Relaxed crystal structures

Re2Al3Si (C2), no spin, relaxed in r2SCAN:
{"group": "C2", "cell": {"a": 4.674, "b": 8.105, "c": 4.994, "beta": 118.39}, "sites": [["Re", "2a", 0, 0, 0], ["Re", "2b", 0, 0.7535, 0.5], ["Si", "2a", 0, 0.3347, 0], ["Al", "2a", 0, 0.6657, 0], ["Al", "2b", 0, 0.0859, 0.5], ["Al", "2b", 0, 0.4172, 0.5]]}

MoAl5B2C2 (P3m1), relaxed in r2SCAN:
{"group": "P3m1", "cell": {"a": 3.467, "c": 11.768}, "sites": [["Mo", "1b", "1/3", "2/3", 0.076], ["Al", "1b", "1/3", "2/3", 0.4325], ["Al", "1c", "2/3", "1/3", 0.5816], ["Al", "1c", "2/3", "1/3", 0.9237], ["Al", "1a", 0, 0, 0.2508], ["Al", "1a", 0, 0, 0.7353], ["B", "1a", 0, 0, 0.0041], ["B", "1a", 0, 0, 0.5172], ["C", "1b", "1/3", "2/3", 0.266], ["C", "1c", "2/3", "1/3", 0.7548]]}

MoAl5B2C2 (P-6m2), no spin, relaxed in r2SCAN:
{"group": "P-6m2", "cell": {"a": 3.531, "c": 11.344}, "sites": [["Mo", "1a", 0, 0, 0], ["Al", "1b", 0, 0, 0.5], ["Al", "2h", "1/3", "2/3", 0.1733], ["Al", "2i", "2/3", "1/3", 0.3241], ["B", "2g", 0, 0, 0.248], ["C", "1c", "1/3", "2/3", 0], ["C", "1f", "2/3", "1/3", 0.5]]}

MoAl5B3C (P3m1), relaxed in r2SCAN:
{"group": "P3m1", "cell": {"a": 3.536, "c": 11.835}, "sites": [["Mo", "1b", "1/3", "2/3", 0.074], ["Al", "1b", "1/3", "2/3", 0.4348], ["Al", "1c", "2/3", "1/3", 0.5822], ["Al", "1c", "2/3", "1/3", 0.92], ["Al", "1a", 0, 0, 0.232], ["Al", "1a", 0, 0, 0.7305], ["B", "1a", 0, 0, 0.0057], ["B", "1a", 0, 0, 0.5232], ["B", "1b", "1/3", "2/3", 0.2565], ["C", "1c", "2/3", "1/3", 0.7545]]}

MoAl5BC3 (P3m1), relaxed in r2SCAN:
{"group": "P3m1", "cell": {"a": 3.342, "c": 12.175}, "sites": [["Mo", "1b", "1/3", "2/3", 0.077], ["Al", "1b", "1/3", "2/3", 0.425], ["Al", "1c", "2/3", "1/3", 0.5886], ["Al", "1c", "2/3", "1/3", 0.9201], ["Al", "1a", 0, 0, 0.2416], ["Al", "1a", 0, 0, 0.7699], ["B", "1a", 0, 0, -0.0203], ["C", "1a", 0, 0, 0.5128], ["C", "1b", "1/3", "2/3", 0.27], ["C", "1c", "2/3", "1/3", 0.7486]]}

MoAl5BC3 (P3m1), no spin, relaxed in r2SCAN:
{"group": "P3m1", "cell": {"a": 3.356, "c": 12.088}, "sites": [["Mo", "1b", "1/3", "2/3", 0.076], ["Al", "1b", "1/3", "2/3", 0.4258], ["Al", "1c", "2/3", "1/3", 0.5824], ["Al", "1c", "2/3", "1/3", 0.915], ["Al", "1a", 0, 0, 0.2445], ["Al", "1a", 0, 0, 0.7464], ["C", "1a", 0, 0, -0.0302], ["B", "1a", 0, 0, 0.5108], ["C", "1b", "1/3", "2/3", 0.2626], ["C", "1c", "2/3", "1/3", 0.7507]]}

Al5MoN4 (P3m1), relaxed in r2SCAN:
{"group": "P3m1", "cell": {"a": 3.051, "c": 14.529}, "sites": [["Al", "1a", 0, 0, 0], ["N", "1a", 0, 0, 0.13], ["Al", "1b", "1/3", "2/3", 0.1741], ["N", "1b", "1/3", "2/3", 0.3032], ["Al", "1a", 0, 0, 0.3476], ["N", "1a", 0, 0, 0.4767], ["Al", "1b", "1/3", "2/3", 0.5211], ["N", "1b", "1/3", "2/3", 0.6507], ["Al", "1a", 0, 0, 0.6986], ["Mo", "1c", "2/3", "1/3", 0.8675]]}

Al5MoN4 (P3m1), no spin, relaxed in r2SCAN:
{"group": "P3m1", "cell": {"a": 3.043, "c": 14.894}, "sites": [["Al", "1a", 0, 0, 0], ["N", "1a", 0, 0, 0.1267], ["Al", "1b", "1/3", "2/3", 0.1699], ["N", "1b", "1/3", "2/3", 0.2958], ["Al", "1a", 0, 0, 0.3394], ["N", "1a", 0, 0, 0.4653], ["Al", "1b", "1/3", "2/3", 0.5089], ["N", "1b", "1/3", "2/3", 0.6355], ["Al", "1c", "2/3", "1/3", 0.6814], ["Mo", "1c", "2/3", "1/3", 0.8695]]}

VMoAl6 (P4/mmm), no spin, relaxed in r2SCAN:
{"group": "P4/mmm", "cell": {"a": 3.764, "c": 8.276}, "sites": [["V", "1a", 0, 0, 0], ["Mo", "1d", 0.5, 0.5, 0.5], ["Al", "1b", 0, 0, 0.5], ["Al", "1c", 0.5, 0.5, 0], ["Al", "4i", 0, 0.5, 0.2456]]}
